Relaxed structures: Fm-3m NaCl(100) on Fm-3m MgSe(100)

1 cell of NaCl(100) on 1 of MgSe(100), with [01-1] along [011]; the film is strained by −1.8% and −1.8% in the plane and +0.9% along its normal. The learned potential PET-MAD placed the film on the substrate, for up to three pairs of terminations. DFT then relaxed up to 6 Å on each side of the interface, with the rest of the substrate held and the rest of the film rigid, and the same atoms of each slab alone.

The strained slab of Fm-3m NaCl(100) alone (7 Cl and 7 Na atoms), relaxed in r2SCAN+rVV10:
14
Lattice="3.8544 0 0 0 3.8544 0 0 0 30.24" pbc="T T F"
Cl 0.003 0.026 6.667
Na 1.931 1.957 6.78
Na 0.007 0.022 9.491
Cl 1.93 1.95 9.528
Cl 0.01 0.022 12.312
Na 1.937 1.95 12.312
Na 0.01 0.022 15.114
Cl 1.937 1.95 15.114
Cl 0.01 0.022 17.915
Na 1.937 1.95 17.915
Na 0.02 0.027 20.734
Cl 1.941 1.95 20.703
Na 1.94 1.949 23.46
Cl 0.013 0.021 23.573
